Relaxed point defects in LaTaO4 (P21/c)

Each is one defect in a periodic cell, named by the atoms that it adds and removes. Nearby atoms may have rearranged, and its site needn't be the most stable one. Unless it was free, the lattice is the bulk crystal's, which may come from another functional.

One Ta vacancy (La16O64Ta15, net moment 1 μB), relaxed in r2SCAN:
95
Lattice="0 -11.151 0 6.1112 5.5755 7.6777 -15.3399 -11.151 -0.0256" pbc="T T T"
O -10.276 -14.831 0.42
O -10.309 -9.344 0.357
O -2.683 -9.334 0.388
O -2.637 -3.673 0.404
O -12.722 -17.378 0.738
La -8.985 -12.612 0.745
La -9.034 -7.16 0.658
La -1.51 -7.189 0.691
La -1.299 -1.493 0.767
O -14.362 -11.336 0.995
O -6.641 -11.236 1.028
O 0.292 -8.416 1.136
O -6.635 -5.593 1.076
O 0.656 -2.82 1.245
O -11.5 -17.266 1.26
O -7.047 -13.864 1.335
O -7.071 -8.237 1.273
Ta -5.405 -12.677 1.397
Ta -13.105 -12.665 1.501
Ta -5.442 -7.03 1.514
O -11.383 -11.785 1.578
O -3.781 -11.63 1.603
O -3.784 -6.019 1.674
O -12.547 -9.332 2.089
O -12.408 -14.493 2.168
Ta -10.808 -9.869 2.237
O -4.758 -8.838 2.182
Ta -10.645 -15.297 2.326
Ta -3.072 -9.857 2.306
Ta -2.981 -4.233 2.27
O -4.685 -3.233 2.252
O -9.258 -16.666 2.445
O -1.357 -5.434 2.433
O -9.111 -11.058 2.545
O -1.463 -11.018 2.549
O -9.693 -8.368 2.722
O -1.971 -8.383 2.797
O -1.811 -2.81 2.802
O -9.483 -13.968 2.859
La -7.174 -9.84 3.023
La 0.561 -9.712 2.987
La -7.098 -15.458 3.12
La 0.575 -4.25 3.186
O -5.779 -11.992 3.407
O -5.868 -6.494 3.434
O 1.842 -0.997 3.424
O 1.82 -6.263 3.5
O -11.114 -15.813 4.194
O -3.459 -10.238 4.247
O -3.367 -4.615 4.222
O -11.048 -10.235 4.267
La -9.778 -12.33 4.622
La -9.818 -6.834 4.556
La -2.102 -6.815 4.56
La -2.076 -1.233 4.583
O 0.227 -8.238 4.847
O -7.465 -8.284 4.856
O 0.259 -2.706 4.923
O -7.275 -13.82 5.024
O -7.771 -11.182 5.08
O -7.83 -5.629 5.116
O -0.111 -0.057 5.125
Ta -6.106 -12.333 5.193
Ta 1.479 -6.813 5.205
O -0.183 -5.616 5.162
Ta 1.473 -1.264 5.344
O -4.578 -7.896 5.437
O 3.104 -7.919 5.44
Ta -6.239 -6.844 5.355
O 3.108 -2.309 5.491
O -4.533 -13.402 5.564
O -5.462 -5.105 5.998
O -5.476 -10.648 6.116
Ta -3.791 -9.633 6.13
O 2.159 -5.096 6.083
Ta -3.778 -4.109 6.107
Ta 3.854 -4.118 6.129
O 2.242 0.447 6.106
Ta 3.883 1.508 6.137
O -9.904 -14.066 6.258
O -9.881 -8.412 6.354
O -2.219 -8.432 6.364
O -2.184 -2.905 6.357
O -2.598 -11.063 6.622
O -2.632 -5.537 6.61
O 5.014 -5.539 6.622
O 5.163 0.132 6.718
La -7.896 -9.56 6.822
La -0.238 -9.626 6.897
La -0.158 -4.052 6.951
La -7.907 -15.112 7.082
O -6.631 -7.456 7.23
O 1.046 -7.495 7.276
O 1.058 -1.811 7.293
O -6.684 -12.702 7.416
